Relaxed structures from a DFT study of the Σ17 (334)[1-10] symmetric tilt grain boundary in bcc W

They can include metastable forms and reference structures, such as a clean host or a free molecule. Learned potentials proposed many of the starting structures, and made any amorphous part.

One form of the boundary (W46), relaxed in r2SCAN:
{"group": "Cmc2_1", "cell": {"a": 4.482, "b": 13.066, "c": 25.517}, "sites": [["W", "4a", 0, 0.0017, 0.0378], ["W", "4a", 0, 0.0273, 0.4332], ["W", "4a", 0, 0.0294, 0.1376], ["W", "4a", 0, 0.0558, 0.3294], ["W", "4a", 0, 0.0778, 0.2307], ["W", "4a", 0, 0.1268, 0.7372], ["W", "4a", 0, 0.1511, 0.8468], ["W", "4a", 0, 0.176, 0.6276], ["W", "4a", 0, 0.1791, 0.9546], ["W", "4a", 0, 0.2033, 0.5185], ["W", "4a", 0, 0.2096, 0.0623], ["W", "4a", 0, 0.2337, 0.411], ["W", "4a", 0, 0.2505, 0.1762], ["W", "4a", 0, 0.2651, 0.3014], ["W", "4a", 0, 0.3264, 0.7595], ["W", "4a", 0, 0.3531, 0.8685], ["W", "4a", 0, 0.3751, 0.6043], ["W", "4a", 0, 0.3841, 0.9757], ["W", "4a", 0, 0.4082, 0.4974], ["W", "4a", 0, 0.414, 0.0815], ["W", "4a", 0, 0.4381, 0.3912], ["W", "4a", 0, 0.4532, 0.1852], ["W", "4a", 0, 0.4694, 0.2884]]}

One form of the boundary (W92), relaxed in r2SCAN:
92
Lattice="4.4816 0 0 0 13.0661 0 0 0 25.5573" pbc="T T T"
W 2.241 12.1 0.293
W 0 5.56 0.367
W 2.241 1.78 0.907
W 0 8.299 0.907
W 0 10.931 1.424
W 2.241 4.39 1.52
W 0 0.528 1.752
W 2.241 7.121 1.915
W 2.241 9.869 2.578
W 0 3.343 2.8
W 0 6.009 2.983
W 2.241 12.534 2.959
W 0 8.721 3.666
W 0 0.981 4.163
W 0 11.344 4.218
W 2.241 4.811 4.358
W 2.241 7.514 4.414
W 2.241 2.188 4.91
W 0 6 5.617
W 2.241 12.542 5.593
W 2.241 9.876 5.776
W 0 3.336 5.998
W 0 0.588 6.661
W 2.241 7.061 6.824
W 0 10.923 7.056
W 2.241 4.398 7.152
W 2.241 1.766 7.669
W 0 8.313 7.669
W 2.241 12.093 8.21
W 0 5.567 8.283
W 2.241 9.427 8.736
W 0 2.892 8.765
W 0 0.182 9.299
W 2.241 6.731 9.383
W 0 10.565 9.843
W 2.241 4.033 9.877
W 2.241 1.341 10.387
W 0 7.901 10.416
W 2.241 11.698 10.939
W 0 5.192 10.968
W 0 2.5 11.478
W 2.241 9.034 11.512
W 0 12.868 11.972
W 2.241 6.351 12.056
W 2.241 3.641 12.59
W 0 10.172 12.618
W 2.241 0.966 13.072
W 0 7.506 13.145
W 0 4.767 13.686
W 2.241 11.286 13.686
W 0 2.135 14.203
W 2.241 8.676 14.298
W 0 12.538 14.53
W 2.241 5.945 14.694
W 2.241 3.197 15.357
W 0 9.723 15.579
W 2.241 0.533 15.737
W 0 7.057 15.761
W 0 4.345 16.444
W 0 12.086 16.941
W 0 1.722 16.997
W 2.241 8.255 17.137
W 2.241 5.552 17.192
W 2.241 10.878 17.689
W 2.241 0.524 18.372
W 0 7.066 18.396
W 2.241 3.19 18.555
W 0 9.73 18.777
W 0 12.478 19.44
W 2.241 6.005 19.603
W 0 2.143 19.835
W 2.241 8.668 19.93
W 0 4.753 20.448
W 2.241 11.3 20.447
W 2.241 0.973 20.988
W 0 7.499 21.062
W 2.241 3.639 21.515
W 0 10.174 21.543
W 0 12.884 22.077
W 2.241 6.335 22.162
W 0 2.501 22.622
W 2.241 9.033 22.656
W 0 5.165 23.195
W 2.241 11.725 23.165
W 2.241 1.368 23.717
W 0 7.874 23.747
W 2.241 4.032 24.29
W 0 10.566 24.256
W 0 0.198 24.751
W 2.241 6.715 24.835
W 0 2.894 25.397
W 2.241 9.425 25.369

One form of the boundary (W96), relaxed in r2SCAN:
96
Lattice="4.4816 0 0 0 13.0661 0 0 0 26.6172" pbc="T T T"
W 0 3.835 0.232
W 2.241 10.376 0.223
W 2.241 0.008 0.736
W 0 6.525 0.807
W 2.241 2.698 1.312
W 0 9.223 1.32
W 0 11.91 1.829
W 2.241 5.379 1.912
W 0 1.539 2.331
W 2.241 8.069 2.409
W 2.241 10.771 2.939
W 0 4.231 3.006
W 2.241 0.376 3.431
W 0 6.911 3.518
W 0 9.644 4.037
W 2.241 3.124 4.077
W 0 12.271 4.556
W 2.241 5.745 4.666
W 0 1.858 4.891
W 2.241 8.474 5.055
W 2.241 11.208 5.703
W 0 4.707 5.99
W 2.241 0.797 6.096
W 0 7.367 6.124
W 0 10.07 6.803
W 0 2.328 7.299
W 0 12.682 7.348
W 2.241 6.149 7.504
W 2.241 8.861 7.553
W 2.241 3.537 8.049
W 2.241 0.834 8.728
W 0 7.33 8.756
W 2.241 11.24 8.862
W 0 4.675 9.149
W 0 1.941 9.798
W 2.241 8.391 9.961
W 0 12.278 10.186
W 2.241 5.738 10.296
W 2.241 3.111 10.816
W 0 9.657 10.775
W 2.241 0.378 11.335
W 0 6.909 11.421
W 2.241 10.764 11.846
W 0 4.238 11.913
W 0 1.536 12.443
W 2.241 8.072 12.522
W 0 11.912 12.941
W 2.241 5.377 13.023
W 2.241 2.69 13.532
W 0 9.231 13.54
W 2.241 13.058 14.045
W 0 6.541 14.116
W 0 3.843 14.629
W 2.241 10.368 14.621
W 0 1.156 15.138
W 2.241 7.687 15.22
W 0 11.527 15.639
W 2.241 4.997 15.718
W 2.241 2.295 16.248
W 0 8.835 16.315
W 2.241 12.69 16.74
W 0 6.155 16.826
W 0 3.422 17.345
W 2.241 9.942 17.386
W 0 0.795 17.865
W 2.241 7.322 17.975
W 0 11.208 18.2
W 2.241 4.592 18.363
W 2.241 1.858 19.011
W 0 8.359 19.298
W 0 5.699 19.432
W 2.241 12.269 19.405
W 0 2.996 20.112
W 0 10.738 20.607
W 0 0.384 20.657
W 2.241 6.917 20.813
W 2.241 4.205 20.862
W 2.241 9.529 21.357
W 2.241 12.232 22.037
W 0 5.736 22.065
W 2.241 1.826 22.171
W 0 8.391 22.458
W 0 11.126 23.106
W 2.241 4.675 23.27
W 0 0.789 23.494
W 2.241 7.328 23.605
W 0 3.409 24.084
W 2.241 9.955 24.124
W 2.241 12.688 24.643
W 0 6.157 24.729
W 2.241 2.302 25.155
W 0 8.828 25.222
W 2.241 4.994 25.83
W 0 11.53 25.752
W 0 1.154 26.249
W 2.241 7.689 26.332

One form of the boundary (W48), relaxed in r2SCAN:
{"group": "Cmc2_1", "cell": {"a": 4.482, "b": 13.066, "c": 26.669}, "sites": [["W", "4a", 0, 0.004, 0.4285], ["W", "4a", 0, 0.0255, 0.0305], ["W", "4a", 0, 0.0311, 0.3273], ["W", "4a", 0, 0.0523, 0.1311], ["W", "4a", 0, 0.0708, 0.23], ["W", "4a", 0, 0.1332, 0.729], ["W", "4a", 0, 0.1495, 0.6133], ["W", "4a", 0, 0.1713, 0.8454], ["W", "4a", 0, 0.1805, 0.5105], ["W", "4a", 0, 0.2019, 0.9486], ["W", "4a", 0, 0.2108, 0.4077], ["W", "4a", 0, 0.2318, 0.0512], ["W", "4a", 0, 0.2448, 0.3054], ["W", "4a", 0, 0.2639, 0.1535], ["W", "4a", 0, 0.3284, 0.6839], ["W", "4a", 0, 0.3512, 0.775], ["W", "4a", 0, 0.3581, 0.5896], ["W", "4a", 0, 0.3789, 0.8694], ["W", "4a", 0, 0.3862, 0.489], ["W", "4a", 0, 0.4074, 0.9701], ["W", "4a", 0, 0.4159, 0.3874], ["W", "4a", 0, 0.4365, 0.0718], ["W", "4a", 0, 0.4425, 0.2831], ["W", "4a", 0, 0.4624, 0.1765]]}

One form of the boundary (W100), relaxed in r2SCAN:
100
Lattice="4.4816 0 0 0 13.0661 0 0 0 27.6657" pbc="T T T"
W 2.241 10.38 0.212
W 0 3.865 0.282
W 2.241 13.053 0.719
W 0 6.547 0.813
W 2.241 2.668 1.25
W 0 9.219 1.32
W 0 11.919 1.833
W 2.241 5.396 1.91
W 0 1.529 2.339
W 2.241 8.082 2.422
W 2.241 10.783 2.928
W 0 4.255 2.974
W 2.241 0.368 3.45
W 0 6.907 3.575
W 2.241 3.017 3.822
W 0 9.656 4.004
W 0 12.353 4.572
W 2.241 5.823 4.742
W 0 1.942 5.069
W 2.241 8.504 5.101
W 2.241 11.248 5.675
W 2.241 0.806 6.249
W 2.241 3.61 6.221
W 0 7.436 6.241
W 0 10.069 6.627
W 0 4.919 6.917
W 0 12.743 7.466
W 0 2.364 7.661
W 2.241 8.897 7.704
W 2.241 6.21 7.899
W 2.241 11.452 8.448
W 2.241 3.536 8.738
W 2.241 0.903 9.124
W 0 7.339 9.116
W 0 10.143 9.143
W 0 4.715 9.69
W 0 1.971 10.264
W 2.241 8.475 10.296
W 0 12.356 10.623
W 2.241 5.82 10.793
W 2.241 3.123 11.361
W 0 9.55 11.542
W 2.241 0.374 11.79
W 0 6.901 11.915
W 0 4.25 12.437
W 2.241 10.788 12.391
W 0 1.549 12.943
W 2.241 8.062 13.026
W 2.241 5.386 13.532
W 0 11.929 13.455
W 2.241 2.686 14.045
W 0 9.201 14.115
W 2.241 0.014 14.552
W 0 6.519 14.646
W 2.241 10.398 15.083
W 0 3.847 15.153
W 0 1.147 15.666
W 2.241 7.67 15.743
W 0 11.537 16.172
W 2.241 4.984 16.255
W 2.241 2.284 16.761
W 0 8.811 16.807
W 2.241 12.698 17.283
W 0 6.159 17.408
W 2.241 10.049 17.655
W 0 3.41 17.837
W 0 0.713 18.405
W 2.241 7.243 18.575
W 2.241 4.562 18.934
W 0 11.124 18.902
W 2.241 1.818 19.508
W 0 5.63 20.073
W 2.241 9.456 20.054
W 2.241 12.26 20.082
W 0 2.997 20.46
W 0 8.147 20.75
W 0 0.323 21.299
W 2.241 4.169 21.537
W 0 10.703 21.494
W 2.241 6.856 21.732
W 2.241 1.614 22.281
W 2.241 9.53 22.571
W 0 5.727 22.949
W 0 2.923 22.976
W 2.241 12.163 22.957
W 0 8.351 23.523
W 2.241 4.591 24.128
W 0 11.095 24.097
W 0 0.71 24.456
W 2.241 7.246 24.626
W 2.241 9.943 25.194
W 0 3.516 25.375
W 2.241 12.692 25.623
W 0 6.165 25.747
W 2.241 2.278 26.224
W 0 8.817 26.27
W 0 11.517 26.776
W 2.241 5.004 26.859
W 0 1.137 27.288
W 2.241 7.68 27.365

The cleaved cell (W48), relaxed in r2SCAN:
48
Lattice="4.4816 0 0 2.2408 6.533 0 0 0 39.6694" pbc="T T F"
W 3.361 4.008 7.197
W 3.361 1.315 7.64
W 5.602 5.146 8.098
W 1.12 2.479 8.553
W 3.361 6.355 8.986
W 3.361 3.66 9.65
W 3.361 0.971 10.172
W 5.602 4.811 10.714
W 1.12 2.116 11.265
W 3.361 5.965 11.809
W 3.361 3.276 12.377
W 3.361 0.572 12.909
W 5.602 4.422 13.459
W 1.12 1.726 13.982
W 3.361 5.574 14.552
W 3.361 2.886 15.068
W 3.361 0.186 15.625
W 5.602 4.051 16.18
W 1.12 1.37 16.649
W 3.361 5.168 17.287
W 3.361 2.53 17.741
W 5.602 6.317 18.365
W 5.602 3.72 18.993
W 1.12 0.984 19.168
W 3.361 2.384 20.384
W 3.361 5.057 20.382
W 1.12 1.398 21.581
W 5.602 4.089 21.809
W 3.361 0.14 22.399
W 3.361 2.934 22.982
W 3.361 5.583 23.472
W 1.12 1.759 24.108
W 5.602 4.441 24.586
W 3.361 0.589 25.122
W 3.361 3.286 25.675
W 3.361 5.975 26.212
W 1.12 2.132 26.775
W 5.602 4.833 27.288
W 3.361 0.992 27.862
W 3.361 3.676 28.408
W 3.361 6.369 28.957
W 1.12 2.528 29.498
W 5.602 5.219 30.016
W 3.361 1.379 30.687
W 3.361 4.038 31.114
W 1.12 0.169 31.574
W 1.12 2.875 32.03
W 5.602 5.563 32.473
